Relaxed structures: P-3m1 MgBr2(0001) on Fm-3m Cs2TeCl6(111)

4 cells of MgBr2(0001) on 1 of Cs2TeCl6(111), with [1-210] along [10-1]; the film is strained by −4.0% and −4.0% in the plane and +3.1% along its normal. The learned potential PET-MAD placed the film on the substrate, for up to three pairs of terminations. DFT then relaxed up to 6 Å on each side of the interface, with the rest of the substrate held and the rest of the film rigid, and the same atoms of each slab alone.

The interface (24 Br, 24 Cl, 8 Cs, 12 Mg and 4 Te atoms), relaxed in r2SCAN+rVV10:
72
Lattice="7.3418 0 0 -3.6709 6.3582 0 0 0 53.76" pbc="T T F"
Cl 1.823 1.06 6.84
Cl 5.518 1.053 6.844
Cl 3.67 4.254 6.833
Cs 0.005 4.24 6.913
Te 0.003 0.001 8.275
Cl 0.001 2.074 9.784
Cl -1.871 5.323 9.784
Cl 1.874 5.322 9.784
Cs 3.676 2.125 9.854
Cs 0 0 12.838
Cl 3.671 0.037 12.864
Cl 1.868 3.161 12.864
Cl 5.474 3.161 12.864
Te 3.671 2.119 14.337
Cl 1.868 1.078 15.809
Cl 5.474 1.078 15.809
Cs 0 4.239 15.835
Cl 3.671 4.202 15.809
Cs 3.671 2.119 18.833
Cl 0 2.157 18.859
Cl -1.803 5.28 18.859
Cl 1.803 5.28 18.859
Te 0 4.239 20.331
Cs 0 0 21.83
Cl -1.803 3.198 21.803
Cl 1.803 3.198 21.803
Cl 0 6.321 21.803
Cs -0.039 4.251 24.821
Cl 1.752 1.05 24.869
Cl 5.501 1.051 24.864
Cl 3.628 4.298 24.867
Te 7.293 0.015 26.371
Cs 3.617 2.142 27.706
Cl -0.053 2.125 27.801
Cl -1.896 5.319 27.806
Cl 1.792 5.32 27.798
Br 3.582 0.03 31.002
Br 7.253 0.026 31.004
Br 1.749 3.204 31.002
Br 5.414 3.204 31.002
Mg -0.09 2.133 32.551
Mg 3.58 2.146 32.573
Mg -1.937 5.332 32.551
Mg 1.757 5.332 32.551
Br 1.744 1.087 34.119
Br 5.416 1.086 34.118
Br -0.091 4.266 34.091
Br 3.581 4.267 34.118
Br 3.565 0.031 37.415
Br 7.236 0.031 37.415
Br 1.73 3.21 37.415
Br 5.401 3.21 37.415
Mg -0.106 2.15 38.966
Mg 3.565 2.15 38.966
Mg -1.941 5.329 38.966
Mg 1.73 5.329 38.966
Br 1.73 1.091 40.517
Br 5.401 1.091 40.517
Br -0.105 4.27 40.517
Br 3.566 4.27 40.517
Br 3.567 0.029 43.828
Br 7.238 0.029 43.828
Br 1.732 3.208 43.828
Br 5.403 3.208 43.828
Mg -0.105 2.146 45.379
Mg 3.566 2.146 45.379
Mg -1.94 5.325 45.379
Mg 1.731 5.325 45.379
Br 1.732 1.089 46.938
Br 5.403 1.089 46.938
Br -0.104 4.268 46.938
Br 3.567 4.268 46.938

The strained slab of P-3m1 MgBr2(0001) alone (24 Br and 12 Mg atoms), relaxed in r2SCAN+rVV10:
36
Lattice="7.3418 0 0 -3.6709 6.3582 0 0 0 30.24" pbc="T T F"
Br 3.558 0.035 7.156
Br 7.228 0.036 7.158
Br 1.722 3.214 7.156
Br 5.393 3.214 7.156
Mg -0.115 2.157 8.714
Mg 3.556 2.156 8.713
Mg -1.951 5.335 8.714
Mg 1.72 5.335 8.715
Br 1.723 1.096 10.263
Br 5.391 1.095 10.263
Br -0.114 4.274 10.264
Br 3.557 4.273 10.264
Br 3.553 0.035 13.562
Br 7.224 0.035 13.562
Br 1.718 3.214 13.562
Br 5.389 3.214 13.562
Mg -0.118 2.154 15.113
Mg 3.553 2.154 15.113
Mg -1.953 5.333 15.113
Mg 1.718 5.333 15.113
Br 1.718 1.095 16.663
Br 5.389 1.095 16.663
Br -0.117 4.274 16.663
Br 3.554 4.274 16.663
Br 3.555 0.033 19.974
Br 7.226 0.033 19.974
Br 1.72 3.212 19.974
Br 5.391 3.212 19.974
Mg -0.116 2.15 21.525
Mg 3.554 2.15 21.525
Mg -1.952 5.329 21.525
Mg 1.719 5.329 21.525
Br 1.72 1.093 23.084
Br 5.391 1.093 23.084
Br -0.115 4.272 23.084
Br 3.555 4.272 23.084
